Relaxed structures: Sc(0001) on KCl(001) (rock salt structure)

The metal film is strained to fit the substrate, and the learned potential PET-MAD placed it. DFT then relaxed the substrate's upper half and the film's two nearest planes, with the rest of the film rigid.

The interface (18 Cl, 18 K and 48 Sc atoms), relaxed in r2SCAN+rVV10:
84
Lattice="4.4089 8.8178 0 -8.8178 8.8178 0 0 0 28.2939" pbc="T T F"
Cl 0 0 5.5
K -2.203 2.204 5.518
Cl -4.409 4.409 5.5
Cl 0 4.409 5.5
K -6.612 6.613 5.518
K -2.203 6.613 5.518
K 2.206 6.613 5.518
Cl -4.409 8.818 5.5
Cl 0 8.818 5.5
K -6.612 11.022 5.518
K -2.203 11.022 5.518
Cl -4.409 13.227 5.5
K 0 0 8.635
Cl -2.204 2.204 8.635
K -4.409 4.409 8.635
K 0 4.409 8.635
Cl -6.613 6.613 8.635
Cl -2.204 6.613 8.635
Cl 2.204 6.613 8.635
K -4.409 8.818 8.635
K 0 8.818 8.635
Cl -6.613 11.022 8.635
Cl -2.204 11.022 8.635
K -4.409 13.227 8.635
K 2.182 6.36 11.642
Cl -4.394 8.988 11.586
K -6.437 6.675 11.724
K -2.253 6.753 11.674
K -6.785 10.871 11.849
K 2.239 10.908 11.809
K -2.049 10.954 11.812
Cl -0.163 4.44 11.885
Cl -4.296 4.45 11.907
Cl -4.507 17.305 11.938
Cl 0.188 8.614 12.051
Cl -4.382 13.182 12.738
Sc -3.995 4.799 14.728
Sc -0.539 4.817 14.721
Sc 0.746 7.924 14.826
Sc -4.661 16.823 14.751
Sc -2.856 13.682 15.034
Sc -4.333 10.751 15.141
Sc -6.084 13.77 15.069
Sc -5.813 7.823 15.274
Sc -2.526 7.806 15.261
Sc -7.65 10.808 15.432
Sc -1.05 10.788 15.381
Sc 2.285 10.902 15.417
Sc -2.214 5.856 17.496
Sc 1.059 5.957 17.469
Sc 2.568 8.858 17.522
Sc -4.407 14.821 17.479
Sc -5.479 5.888 17.565
Sc -0.725 8.833 17.616
Sc -4.067 8.898 17.647
Sc -5.879 11.879 17.649
Sc -0.392 3.08 17.708
Sc -7.404 8.879 17.669
Sc -2.649 11.854 17.663
Sc 0.661 11.874 17.697
Sc -3.911 4.921 20.199
Sc -0.604 4.921 20.199
Sc -5.748 7.86 20.199
Sc -2.441 7.86 20.199
Sc 0.865 7.86 20.199
Sc -7.585 10.799 20.199
Sc -4.279 10.799 20.199
Sc -0.972 10.799 20.199
Sc 2.335 10.799 20.199
Sc -6.116 13.739 20.199
Sc -2.809 13.739 20.199
Sc -4.646 16.678 20.199
Sc -0.482 2.961 22.792
Sc -5.626 5.901 22.792
Sc -2.319 5.901 22.792
Sc 0.988 5.901 22.792
Sc -7.463 8.84 22.792
Sc -4.156 8.84 22.792
Sc -0.849 8.84 22.792
Sc 2.457 8.84 22.792
Sc -5.993 11.779 22.792
Sc -2.686 11.779 22.792
Sc 0.62 11.779 22.792
Sc -4.524 14.718 22.792

The strained film alone (48 Sc atoms), relaxed in r2SCAN+rVV10:
48
Lattice="4.4089 8.8178 0 -8.8178 8.8178 0 0 0 28.2939" pbc="T T F"
Sc -3.913 4.921 15.091
Sc -0.607 4.907 15.097
Sc 0.862 7.826 15.106
Sc -5.743 7.854 15.129
Sc -2.441 7.86 15.133
Sc -4.291 10.803 15.107
Sc -0.985 10.807 15.143
Sc -6.13 13.726 15.124
Sc -2.82 13.733 15.112
Sc -4.648 16.647 15.086
Sc -7.598 10.788 15.166
Sc 2.314 10.768 15.173
Sc -0.382 3.02 17.606
Sc -5.521 5.953 17.597
Sc -2.214 5.964 17.592
Sc 1.093 5.954 17.604
Sc -7.355 8.884 17.597
Sc -4.046 8.891 17.603
Sc -0.732 8.895 17.599
Sc 2.57 8.88 17.597
Sc -5.888 11.827 17.609
Sc -2.58 11.834 17.608
Sc 0.725 11.844 17.606
Sc -4.419 14.764 17.605
Sc -3.911 4.921 20.199
Sc -0.604 4.921 20.199
Sc -5.748 7.86 20.199
Sc -2.441 7.86 20.199
Sc 0.865 7.86 20.199
Sc -7.585 10.799 20.199
Sc -4.279 10.799 20.199
Sc -0.972 10.799 20.199
Sc 2.335 10.799 20.199
Sc -6.116 13.739 20.199
Sc -2.809 13.739 20.199
Sc -4.646 16.678 20.199
Sc -0.482 2.961 22.792
Sc -5.626 5.901 22.792
Sc -2.319 5.901 22.792
Sc 0.988 5.901 22.792
Sc -7.463 8.84 22.792
Sc -4.156 8.84 22.792
Sc -0.849 8.84 22.792
Sc 2.457 8.84 22.792
Sc -5.993 11.779 22.792
Sc -2.686 11.779 22.792
Sc 0.62 11.779 22.792
Sc -4.524 14.718 22.792

The substrate's slab alone (18 Cl and 18 K atoms), relaxed in r2SCAN+rVV10:
36
Lattice="4.4089 8.8178 0 -8.8178 8.8178 0 0 0 28.2939" pbc="T T F"
Cl 0 0 5.5
K -2.203 2.204 5.518
Cl -4.409 4.409 5.5
Cl 0 4.409 5.5
K -6.612 6.613 5.518
K -2.203 6.613 5.518
K 2.206 6.613 5.518
Cl -4.409 8.818 5.5
Cl 0 8.818 5.5
K -6.612 11.022 5.518
K -2.203 11.022 5.518
Cl -4.409 13.227 5.5
K 0 0 8.635
Cl -2.204 2.204 8.635
K -4.409 4.409 8.635
K 0 4.409 8.635
Cl -6.613 6.613 8.635
Cl -2.204 6.613 8.635
Cl 2.204 6.613 8.635
K -4.409 8.818 8.635
K 0 8.818 8.635
Cl -6.613 11.022 8.635
Cl -2.204 11.022 8.635
K -4.409 13.227 8.635
K -2.205 2.204 11.749
K -6.614 6.613 11.749
K -2.205 6.613 11.749
K 2.204 6.613 11.749
K -6.614 11.022 11.749
K -2.205 11.022 11.749
Cl 0 0 11.773
Cl -4.409 4.409 11.773
Cl 0 4.409 11.773
Cl -4.409 8.818 11.773
Cl 0 8.818 11.773
Cl -4.409 13.227 11.773

The strained film alone (48 Sc atoms), relaxed in r2SCAN+rVV10:
48
Lattice="4.4089 8.8178 0 -8.8178 8.8178 0 0 0 28.2939" pbc="T T F"
Sc -3.843 4.511 14.122
Sc -0.536 4.511 14.122
Sc -5.68 7.45 14.122
Sc -2.373 7.45 14.122
Sc 0.934 7.45 14.122
Sc -7.517 10.389 14.122
Sc -4.21 10.389 14.122
Sc -0.903 10.389 14.122
Sc 2.403 10.389 14.122
Sc -6.047 13.328 14.122
Sc -2.741 13.328 14.122
Sc -4.578 16.268 14.122
Sc -0.314 2.607 16.617
Sc -5.458 5.546 16.617
Sc -2.151 5.546 16.617
Sc 1.155 5.546 16.617
Sc -7.295 8.486 16.617
Sc -3.989 8.486 16.617
Sc -0.682 8.486 16.617
Sc 2.625 8.486 16.617
Sc -5.826 11.425 16.617
Sc -2.519 11.425 16.617
Sc 0.788 11.425 16.617
Sc -4.356 14.364 16.617
Sc -3.786 4.548 19.203
Sc -0.479 4.548 19.203
Sc -5.623 7.487 19.203
Sc -2.316 7.487 19.203
Sc 0.991 7.487 19.203
Sc -7.46 10.426 19.203
Sc -4.153 10.426 19.203
Sc -0.846 10.426 19.203
Sc 2.46 10.426 19.203
Sc -5.99 13.366 19.203
Sc -2.683 13.366 19.203
Sc -4.521 16.305 19.203
Sc -0.356 2.588 21.795
Sc -5.5 5.528 21.795
Sc -2.194 5.528 21.795
Sc 1.113 5.528 21.795
Sc -7.337 8.467 21.795
Sc -4.031 8.467 21.795
Sc -0.724 8.467 21.795
Sc 2.583 8.467 21.795
Sc -5.868 11.406 21.795
Sc -2.561 11.406 21.795
Sc 0.746 11.406 21.795
Sc -4.398 14.345 21.795
